Relaxed structures from a DFT study of the reaction Si-C + H2O → Si-OH + H-C of one molecule with one Si-C bond in amorphous SiOCN with 11% H (modelled as Si40O40N18C10H14)

They can include metastable forms, forms that only their symmetry keeps from distorting, and reference structures, such as a clean host or a free molecule. Many lattices were held, and may come from another functional. Learned potentials proposed many of the starting structures, and made any amorphous part.

A cell of the film after the reaction (10 C, 16 H, 18 N, 41 O and 40 Si atoms), relaxed in r2SCAN+rVV10:
125
Lattice="11.8071 -0.0246 -0.1788 -0.0242 11.4162 0.0065 -0.1796 0.0069 11.4107" pbc="T T T"
O 10.525 7.44 -0.155
O 5.884 7.783 -0.058
Si 9.997 10.169 -0.115
C 0.719 0.814 0.025
Si 5.201 6.266 -0.027
C 2.225 3.509 0.068
Si 7.674 4.793 0.317
Si 8.967 7.606 0.288
C 3.327 6.645 0.41
Si 10.744 3.945 0.492
N 1.55 9.367 0.535
H 3.824 10.643 0.624
O 4.057 1.343 0.696
C 4.272 9.655 0.706
N 6.082 5.119 1.044
Si 1.27 2.328 1.113
Si 2.932 8.453 1.143
Si 2.636 5.131 1.335
Si 0.671 10.634 1.27
C 9.137 4.326 1.373
H 5.119 9.697 1.401
N 10.832 10.021 1.38
O 11.737 3.075 1.506
H 8.966 3.378 1.9
N 9.118 7.757 1.984
H 9.232 5.11 2.139
Si 3.879 1.594 2.278
O 2.307 2.106 2.386
Si 5.382 4.237 2.405
O 3.851 4.761 2.378
H 0.312 5.336 2.374
H 8.267 7.938 2.512
Si 10.435 8.76 2.493
O 5.111 2.608 2.586
C 1.346 5.496 2.666
O 2.598 8.092 2.689
O 1.363 10.842 2.701
O -0.05 7.891 2.876
O 3.899 0.237 3.174
Si 1.359 7.223 3.293
H 1.572 4.766 3.455
H 8.37 1.736 3.609
N 6.394 4.448 3.745
H 6.749 5.392 3.893
O 9.923 9.317 3.937
Si 2.472 11.1 3.864
H 9.289 3.197 3.969
C 8.603 2.459 4.406
H 0.788 1.242 4.561
O 2.726 9.757 4.754
O 10.411 0.313 4.927
C 1.756 0.907 4.921
H 2.413 1.764 4.883
Si 7.077 3.39 4.939
O 1.463 7.445 4.917
Si 10.497 10.139 5.202
O 6.005 2.382 5.645
H 8.774 7.632 5.637
Si 1.628 8.92 5.598
O 0.209 9.704 5.629
Si 9.541 1.493 5.669
H 1.632 0.536 5.94
O 1.446 3.098 6.028
O 7.595 4.45 6.027
H 1.117 4.012 6.196
H 0.919 6.233 6.233
N 8.063 7.153 6.182
O 9.545 9.793 6.481
O 8.464 0.736 6.639
O 10.579 2.33 6.602
O 10.007 5.165 6.611
O 3.769 1.758 6.839
Si 8.437 5.571 6.774
N 6.82 9.827 6.93
N 0.86 5.533 6.976
Si 5.352 2.055 7.096
O 2.064 8.689 7.116
Si 2.323 2.396 7.218
O 5.552 7.46 7.157
Si 7.032 8.122 7.159
Si 8.338 10.645 7.193
O 3.518 6.089 7.335
Si 11.225 5.191 7.684
O 4.025 10.326 7.702
O 5.926 0.719 7.811
Si 2.294 5.209 7.873
Si 11.457 2.194 7.963
Si 5.601 10.566 8.009
N 1.184 1.435 8.136
O 5.77 3.27 8.089
O 2.814 3.689 8.058
O 7.974 5.434 8.321
Si 4.59 6.836 8.311
Si 2.838 9.407 8.341
N -0.063 3.804 8.777
O 10.694 6.295 8.768
N 7.569 7.965 8.808
O 8.463 10.556 8.813
O 10.628 1.2 8.951
C 3.653 8.104 9.347
N 1.695 10.289 9.313
Si 7.301 6.414 9.432
Si 5.796 3.969 9.543
N 1.976 5.501 9.495
Si 1.599 0.569 9.617
C 5.503 5.796 9.569
N 5.922 9.98 9.631
Si 7.586 9.45 9.655
O 3.067 1.264 9.798
N 0.811 7.666 10.083
Si 0.946 4.323 10.191
Si 2.386 6.985 10.178
O 10.994 9.872 10.159
Si 11.278 6.621 10.251
Si 0.714 9.316 10.369
O 4.693 3.238 10.46
O 7.179 3.799 10.452
Si 10.61 1.284 10.572
Si 4.843 8.987 10.572
O 10.147 2.808 10.835
Si 3.444 2.382 10.914
N 11.568 5.108 11.035
N 7.972 6.298 11.004
O 9.442 0.323 11.137
N 8.417 9.205 11.115
